Relaxed structures: Ta8Pd

In Ta8Pd, every Ta atom was replaced by Ti, Zr, Mo or W. Each began in the structure of Ta8Pd, and the atoms and the lattice relaxed within its symmetry.

Ta8Pd (I4/mmm), relaxed in PBEsol (our DFT code):
{"group": "I4/mmm", "cell": {"a": 9.633, "c": 3.353}, "sites": [["Pd", "2a", 0, 0, 0], ["Ta", "8h", 0.1672, 0.1672, 0.5], ["Ta", "8i", 0, 0.3315, 0]]}

Ta8Pd (I4/mmm), relaxed in OFR2 (VASP):
{"group": "I4/mmm", "cell": {"a": 9.649, "c": 3.364}, "sites": [["Pd", "2a", 0, 0, 0], ["Ta", "8h", 0.1672, 0.1672, 0.5], ["Ta", "8i", 0, 0.3316, 0]]}

Ta8Pd (I4/mmm), relaxed in HISS (our DFT code):
{"group": "I4/mmm", "cell": {"a": 9.678, "c": 3.388}, "sites": [["Pd", "2a", 0, 0, 0], ["Ta", "8h", 0.1676, 0.1676, 0.5], ["Ta", "8i", 0, 0.3324, 0]]}

Ti8Pd (I4/mmm), unstable to distortion according to a learned potential, relaxed in r2SCAN (our DFT code):
{"group": "I4/mmm", "cell": {"a": 9.86, "c": 3.079}, "sites": [["Pd", "2a", 0, 0, 0], ["Ti", "8h", 0.1644, 0.1644, 0.5], ["Ti", "8i", 0, 0.3347, 0]]}

Ti8Pd (I4/mmm), unstable to distortion according to a learned potential, relaxed in HSE06 (our DFT code):
{"group": "I4/mmm", "cell": {"a": 9.894, "c": 3.051}, "sites": [["Pd", "2a", 0, 0, 0], ["Ti", "8h", 0.1647, 0.1647, 0.5], ["Ti", "8i", 0, 0.3349, 0]]}

Ti8Pd (I4/mmm), unstable to distortion according to a learned potential, relaxed in HISS (our DFT code):
{"group": "I4/mmm", "cell": {"a": 9.821, "c": 3.097}, "sites": [["Pd", "2a", 0, 0, 0], ["Ti", "8h", 0.1649, 0.1649, 0.5], ["Ti", "8i", 0, 0.3373, 0]]}

Zr8Pd (I4/mmm), unstable to distortion according to a learned potential, relaxed in PBEsol (our DFT code):
{"group": "I4/mmm", "cell": {"a": 10.786, "c": 3.24}, "sites": [["Pd", "2a", 0, 0, 0], ["Zr", "8h", 0.1598, 0.1598, 0.5], ["Zr", "8i", 0, 0.3312, 0]]}

Zr8Pd (I4/mmm), unstable to distortion according to a learned potential, relaxed in HSE06 (our DFT code):
{"group": "I4/mmm", "cell": {"a": 10.913, "c": 3.295}, "sites": [["Pd", "2a", 0, 0, 0], ["Zr", "8h", 0.1599, 0.1599, 0.5], ["Zr", "8i", 0, 0.3325, 0]]}

Zr8Pd (I4/mmm), unstable to distortion according to a learned potential, relaxed in HISS (our DFT code):
{"group": "I4/mmm", "cell": {"a": 10.905, "c": 3.342}, "sites": [["Pd", "2a", 0, 0, 0], ["Zr", "8h", 0.1601, 0.1601, 0.5], ["Zr", "8i", 0, 0.3342, 0]]}

Mo8Pd (I4/mmm), relaxed in PBEsol (our DFT code):
{"group": "I4/mmm", "cell": {"a": 9.361, "c": 3.151}, "sites": [["Mo", "8h", 0.1715, 0.1715, 0.5], ["Mo", "8i", 0, 0.3318, 0], ["Pd", "2a", 0, 0, 0]]}

Mo8Pd (I4/mmm), relaxed in HISS (our DFT code):
{"group": "I4/mmm", "cell": {"a": 9.37, "c": 3.15}, "sites": [["Mo", "8h", 0.1725, 0.1725, 0.5], ["Mo", "8i", 0, 0.3329, 0], ["Pd", "2a", 0, 0, 0]]}

W8Pd (I4/mmm), relaxed in r2SCAN (our DFT code):
{"group": "I4/mmm", "cell": {"a": 9.459, "c": 3.196}, "sites": [["Pd", "2a", 0, 0, 0], ["W", "8h", 0.1703, 0.1703, 0.5], ["W", "8i", 0, 0.3319, 0]]}

W8Pd (I4/mmm), relaxed in OFR2 (VASP):
{"group": "I4/mmm", "cell": {"a": 9.427, "c": 3.187}, "sites": [["Pd", "2a", 0, 0, 0], ["W", "8h", 0.1701, 0.1701, 0.5], ["W", "8i", 0, 0.3317, 0]]}

W8Pd (I4/mmm), relaxed in HSE06 (our DFT code):
{"group": "I4/mmm", "cell": {"a": 9.435, "c": 3.195}, "sites": [["Pd", "2a", 0, 0, 0], ["W", "8h", 0.1699, 0.1699, 0.5], ["W", "8i", 0, 0.3319, 0]]}

W8Pd (I4/mmm), relaxed in HISS (our DFT code):
{"group": "I4/mmm", "cell": {"a": 9.41, "c": 3.19}, "sites": [["Pd", "2a", 0, 0, 0], ["W", "8h", 0.169, 0.169, 0.5], ["W", "8i", 0, 0.3316, 0]]}

Zr8Pd (I4/mmm), held on the lattice of Ta8Pd, relaxed in PBEsol (our DFT code):
{"group": "I4/mmm", "cell": {"a": 9.633, "c": 3.353}, "sites": [["Pd", "2a", 0, 0, 0], ["Zr", "8h", 0.1633, 0.1633, 0.5], ["Zr", "8i", 0, 0.3325, 0]]}

Zr8Pd (I4/mmm), held on the lattice of Ta8Pd, relaxed in r2SCAN (our DFT code):
{"group": "I4/mmm", "cell": {"a": 9.689, "c": 3.381}, "sites": [["Pd", "2a", 0, 0, 0], ["Zr", "8h", 0.1629, 0.1629, 0.5], ["Zr", "8i", 0, 0.3334, 0]]}

Zr8Pd (I4/mmm), held on the lattice of Ta8Pd, relaxed in HSE06 (our DFT code):
{"group": "I4/mmm", "cell": {"a": 9.688, "c": 3.389}, "sites": [["Pd", "2a", 0, 0, 0], ["Zr", "8h", 0.1629, 0.1629, 0.5], ["Zr", "8i", 0, 0.3344, 0]]}

Zr8Pd (I4/mmm), held on the lattice of Ta8Pd, relaxed in HISS (our DFT code):
{"group": "I4/mmm", "cell": {"a": 9.678, "c": 3.387}, "sites": [["Pd", "2a", 0, 0, 0], ["Zr", "8h", 0.1627, 0.1627, 0.5], ["Zr", "8i", 0, 0.3352, 0]]}
